Relaxed surfaces of NiPd5 (P4/mmm)

Miller indices refer to the conventional cell with roughly a = 2.7 Å, c = 11.4 Å. A slab's termination, or an adsorbate's site, needn't be the most stable one. Unless it was free, the lattice is the bulk crystal's, which may come from another functional.

A (103) slab (5 Ni and 25 Pd atoms, net moment 14.6 μB), relaxed in r2SCAN:
30
Lattice="2.7483 0 0 0 14.0297 0 0 0 23.4193" pbc="T T F"
Pd 1.374 0.568 7.185
Pd 0 3.012 7.218
Pd 1.374 5.404 7.252
Pd 0 7.795 7.331
Ni 0 12.402 7.309
Pd 1.374 10.235 7.354
Ni 0 10.791 9.439
Pd 1.374 13.013 9.404
Pd 0 1.4 9.451
Pd 1.374 3.799 9.482
Pd 0 6.193 9.555
Pd 1.374 8.597 9.617
Pd 1.374 11.348 11.553
Pd 1.374 2.17 11.71
Pd 0 4.573 11.74
Ni 0 9.184 11.71
Pd 0 13.795 11.679
Pd 1.374 7.021 11.867
Pd 1.374 9.772 13.802
Pd 1.374 0.541 13.937
Pd 0 12.176 13.865
Pd 0 2.939 13.968
Pd 1.374 5.356 14.015
Ni 0 7.577 13.98
Ni 0 5.967 16.11
Pd 1.374 8.134 16.065
Pd 0 10.573 16.088
Pd 0 1.328 16.201
Pd 1.374 3.771 16.235
Pd 1.374 12.965 16.167

A (001) slab (1 Ni and 5 Pd atoms, net moment 2.5 μB), relaxed in r2SCAN with the first 2 atoms held:
6
Lattice="2.7483 0 0 0 2.7483 0 0 0 23.6476" pbc="T T F"
Pd 1.374 1.374 11.132
Ni 0 0 12.816
Pd 1.374 1.374 7.173
Pd 0 0 9.127
Pd 1.374 1.374 14.482
Pd 0 0 16.457

A (102) slab (10 Ni and 50 Pd atoms, net moment 28.1 μB), relaxed in r2SCAN:
60
Lattice="2.7483 0 0 0 25.2243 0 0 0 26.6477" pbc="T T F"
Ni 0 25.025 7.358
Pd 1.374 22.916 7.55
Pd 1.374 10.574 7.862
Pd 0 20.549 7.943
Pd 0 8.167 8.127
Pd 1.374 18.193 8.305
Pd 1.374 5.825 8.436
Pd 0 3.461 8.746
Pd 0 15.846 8.73
Pd 1.374 1.092 9.005
Pd 1.374 13.467 9.102
Ni 0 24.019 9.48
Ni 0 11.404 9.785
Pd 1.374 21.83 10.043
Pd 1.374 9.28 10.279
Pd 0 19.422 10.407
Pd 0 6.907 10.6
Pd 1.374 17.059 10.805
Pd 1.374 4.548 10.897
Pd 0 2.158 11.181
Pd 0 14.703 11.228
Pd 1.374 24.968 11.452
Pd 1.374 12.351 11.69
Ni 0 22.828 11.953
Ni 0 10.227 12.223
Pd 1.374 20.676 12.486
Pd 1.374 8.101 12.727
Pd 0 18.266 12.875
Pd 0 5.693 13.041
Pd 1.374 3.312 13.324
Pd 1.374 15.924 13.324
Pd 0 0.931 13.606
Pd 0 13.582 13.773
Pd 1.374 23.747 13.921
Pd 1.374 11.172 14.162
Ni 0 21.62 14.425
Ni 0 9.02 14.694
Pd 1.374 19.496 14.958
Pd 1.374 6.88 15.196
Pd 0 17.145 15.42
Pd 0 4.466 15.467
Pd 1.374 2.076 15.751
Pd 1.374 14.789 15.843
Pd 0 24.94 16.048
Pd 0 12.425 16.24
Pd 1.374 22.568 16.368
Pd 1.374 10.018 16.605
Ni 0 20.443 16.863
Ni 0 7.829 17.168
Pd 1.374 18.381 17.546
Pd 1.374 5.532 17.643
Pd 0 3.162 17.901
Pd 0 16.002 17.918
Pd 1.374 0.799 18.211
Pd 1.374 13.655 18.343
Pd 0 23.681 18.521
Pd 0 11.299 18.705
Pd 1.374 21.274 18.786
Pd 1.374 8.932 19.098
Ni 0 6.823 19.29

A (100) slab (8 Ni and 40 Pd atoms, net moment 22.7 μB), relaxed in r2SCAN:
48
Lattice="2.7483 0 0 0 22.7028 0 0 0 25.2731" pbc="T T F"
Pd 1.374 16.856 7.247
Pd 1.374 12.808 7.312
Pd 1.374 9.879 7.362
Pd 0 3.874 8.5
Pd 0 7.826 8.548
Pd 0 14.873 8.491
Pd 0 18.859 8.458
Ni 0 22.682 8.647
Ni 0 11.399 8.854
Pd 1.374 1.812 9.662
Pd 1.374 20.856 9.68
Pd 1.374 5.842 9.771
Pd 1.374 16.879 9.906
Pd 1.374 9.696 10.111
Pd 1.374 13.109 10.11
Ni 0 22.699 11.01
Pd 0 3.786 11.138
Pd 0 18.937 11.187
Pd 0 7.669 11.351
Pd 0 15.044 11.42
Ni 0 11.376 11.497
Pd 1.374 1.701 12.421
Pd 1.374 21.002 12.441
Pd 1.374 5.682 12.613
Pd 1.374 17.034 12.66
Pd 1.374 9.651 12.832
Pd 1.374 13.052 12.852
Ni 0 0.024 13.776
Pd 0 3.692 13.853
Pd 0 19.02 13.922
Pd 0 7.586 14.086
Pd 0 15.137 14.136
Ni 0 11.348 14.263
Pd 1.374 1.758 15.163
Pd 1.374 21.047 15.162
Pd 1.374 5.528 15.367
Pd 1.374 17.193 15.502
Pd 1.374 9.505 15.593
Pd 1.374 13.164 15.611
Ni 0 0.048 16.419
Ni 0 11.33 16.626
Pd 0 19.177 16.725
Pd 0 3.522 16.782
Pd 0 7.508 16.815
Pd 0 15.225 16.773
Pd 1.374 21.23 17.911
Pd 1.374 1.456 17.961
Pd 1.374 5.504 18.026
